Relaxed point defects in CY2F2 (P-3m1)

Each is one defect in a periodic cell, named by the atoms that it adds and removes. Nearby atoms may have rearranged, and its site needn't be the most stable one. Unless it was free, the lattice is the bulk crystal's, which may come from another functional.

One interstitial H atom (C12F24HY24, charge +1), loosely relaxed in r2SCAN:
61
Lattice="7.3291 0 -6.3217 -3.6645 6.3472 -6.3217 3.6645 6.3472 6.3217" pbc="T T T"
F 1.882 5.322 -8.739
F 5.445 5.316 -8.736
F 3.666 8.403 -8.739
Y 3.66 4.173 -7.671
Y 1.782 7.435 -7.671
Y 5.543 7.432 -7.671
C 1.824 3.18 -6.319
C 5.499 3.182 -6.314
C -3.66 6.346 -6.32
C 0.003 6.338 -6.314
C 3.662 6.345 -6.333
C 7.325 6.339 -6.321
C 1.841 9.522 -6.314
C 5.49 9.518 -6.317
H 3.656 6.347 -5.226
Y 3.658 2.117 -4.968
Y 7.343 2.094 -4.972
Y 1.735 5.23 -4.958
Y 5.603 5.228 -4.961
Y -1.855 5.28 -4.968
Y 0.006 8.462 -4.967
Y 7.332 8.46 -4.967
Y 3.664 8.58 -4.962
Y 5.508 11.658 -4.972
F 5.489 1.068 -3.875
F -0.038 4.231 -3.856
F 7.351 4.194 -3.858
F 3.667 4.262 -3.895
F -1.819 7.402 -3.874
F 1.86 7.389 -3.893
F 5.471 7.387 -3.897
F 3.685 10.613 -3.861
F 7.323 10.566 -3.873
F 3.666 2.126 -2.455
F 1.816 5.28 -2.454
F 5.516 5.278 -2.457
F 0.007 8.456 -2.453
F 3.666 8.486 -2.46
F 7.319 8.458 -2.454
F 1.829 11.639 -2.45
F -0.002 2.11 -2.448
F 9.164 5.29 -2.447
Y 1.834 1.063 -1.36
Y 0 4.221 -1.358
Y 3.664 4.232 -1.368
Y 7.333 4.23 -1.357
Y 1.84 7.409 -1.367
Y 5.494 7.402 -1.37
Y 9.158 7.405 -1.355
Y 0.005 10.576 -1.356
Y 3.657 10.583 -1.362
C 1.837 3.171 -0.007
C 3.664 6.347 -0.012
C 7.325 6.348 -0.012
C 1.831 9.517 -0.012
Y 1.845 5.282 1.345
Y 5.496 5.303 1.347
Y 3.65 8.457 1.348
F 3.667 4.229 2.446
F 1.829 7.399 2.447
F 5.494 7.408 2.444

One interstitial H atom (C12F24HY24, charge -1), loosely relaxed in r2SCAN:
61
Lattice="7.3291 0 -6.3217 -3.6645 6.3472 -6.3217 3.6645 6.3472 6.3217" pbc="T T T"
F 5.326 5.198 -8.806
F 1.806 5.302 -8.762
F 3.681 8.427 -8.749
Y 3.621 4.221 -7.656
Y 1.845 7.402 -7.662
Y 5.588 7.356 -7.749
C 7.328 0.021 -6.319
C 5.481 3.184 -6.334
C -0.002 6.347 -6.301
C 3.661 6.332 -6.315
C 1.849 9.515 -6.319
C 5.502 9.529 -6.334
C 7.324 6.35 -6.159
Y 3.665 2.111 -4.976
Y 7.321 2.145 -5
Y 5.509 5.299 -4.961
Y -0.002 8.469 -4.95
Y 3.685 8.455 -4.997
Y 7.328 8.451 -4.965
Y 5.486 11.641 -4.976
Y -1.835 5.284 -4.945
Y 1.836 5.293 -4.946
F 5.5 1.063 -3.875
F 0.001 4.204 -3.878
F 3.714 4.183 -3.898
F -1.863 7.424 -3.883
F 1.858 7.422 -3.879
F 3.661 10.574 -3.875
F 7.254 10.561 -3.897
F 7.329 4.186 -3.847
F 5.452 7.432 -3.847
F 1.997 5.2 -2.482
F 0 8.656 -2.487
F 3.668 2.098 -2.44
F 0.02 2.157 -2.423
F 5.507 5.295 -2.45
F 9.152 5.306 -2.448
H 0.002 6.346 -2.413
F 3.615 8.467 -2.425
F 7.323 8.455 -2.448
F 1.846 11.656 -2.44
Y 7.34 4.209 -1.36
Y -0.003 4.346 -1.423
Y 1.732 7.354 -1.429
Y 5.464 7.408 -1.358
Y 9.173 7.434 -1.356
Y 1.832 1.081 -1.34
Y 3.696 4.21 -1.332
Y 0.002 10.618 -1.334
Y 3.647 10.573 -1.341
C 1.846 3.186 0.007
C 3.663 6.341 -0.01
C 7.327 6.35 -0.01
C 1.817 9.536 0.009
C 5.474 9.513 0.002
Y 5.497 5.3 1.346
Y 3.643 8.45 1.328
Y 1.819 5.306 1.357
F 3.679 4.304 2.423
F 5.49 7.412 2.45
F 1.871 7.434 2.473
